Crystal record: SrZnGeS4 (I-4)

SrZnGeS4 was built from CdZnGeS4 (I-4; itself a constructed crystal) by replacing Cd by Sr.

Method
Our DFT code relaxed the cell in r2SCAN, with our DFT code's soft PAW datasets, plane waves to 500 eV, Gaussian smearing of 0.02 eV. A copy was also relaxed with the hybrid HSE06 (VASP), PBEsol (our DFT code) and the machine-learned potential PET-OMat-S+D3(BJ).

Computing times, on virtual CPUs of a shared AMD EPYC server
Method | k-points | One run
r2SCAN (our DFT code) | 7×7×7 | 77 s on 1 CPU
PBEsol (our DFT code) | 7×7×7 | 52 s on 1 CPU
r2SCAN (our DFT code, second run) | 7×7×7 | 46 s on 1 CPU
mBEEF (VASP) | 7×7×7 | not given
DD-RSH-CAM (our DFT code) | 4×4×4 | 1.7 min on 1 CPU
HSE06 (VASP) | 3×3×3 | not given
PET-OMat-S+D3(BJ) | n/a | under 1 s on 1 CPU
One run is the wall time to compute the 7-atom cell from scratch, at fixed geometry with those k-points, plus any analysis of its bands, orbitals and charges, which differs between methods. One run of DD-RSH-CAM (our DFT code) leaves out the run for its permittivity. Semilocal runs correct the energies, forces and stresses of HSE06 (VASP) for a coarse k-mesh, and a single run's time leaves them out.

The cell's proportions changed by 59% as it relaxed. The formation energy's elemental references include the S8 molecule. The HSE06 k-mesh is coarse, which can put its gap about 0.05 eV off.

Structure
data_SrZnGeS4
_symmetry_space_group_name_H-M 'I-4'
_symmetry_Int_Tables_number 82
_cell_length_a 6.521
_cell_length_b 6.521
_cell_length_c 7.883
_cell_angle_alpha 90
_cell_angle_beta 90
_cell_angle_gamma 90
loop_
_atom_site_label
_atom_site_fract_x
_atom_site_fract_y
_atom_site_fract_z
S1 0.2097 0.1846 0.3396
Zn1 0.5 0 0.25
Ge1 0 0 0.5
Sr1 0 0 0

Sr has 8 S at 3.07 to 3.24 Å; Zn has 4 S at 2.35 Å; Ge has 4 S at 2.22 Å.

Properties
Property | r2SCAN | HSE06 | PBEsol | PET-OMat-S+D3(BJ)
Band gap (eV) | 2.64 | 3.38 | 2.03 | n/a
Formation energy (eV/atom) | −1.203 | −1.113 | −1.040 | −1.117
Volume per atom (Å³) | 23.94 | 24.05 | 23.15 | 23.19
Mean static permittivity | 9.2 | n/a | 9.9 | n/a
Bulk modulus (GPa) | n/a | n/a | 36 | 37
Harmonic-mean electron mass (m_e) | 0.589 | 0.530 | 0.569 | n/a

In r2SCAN the gap is direct; the valence edge is mainly S p; the conduction edge is mainly S p and Ge s.

Stability
At 0 K, r2SCAN finds no imaginary vibration at the zone centre.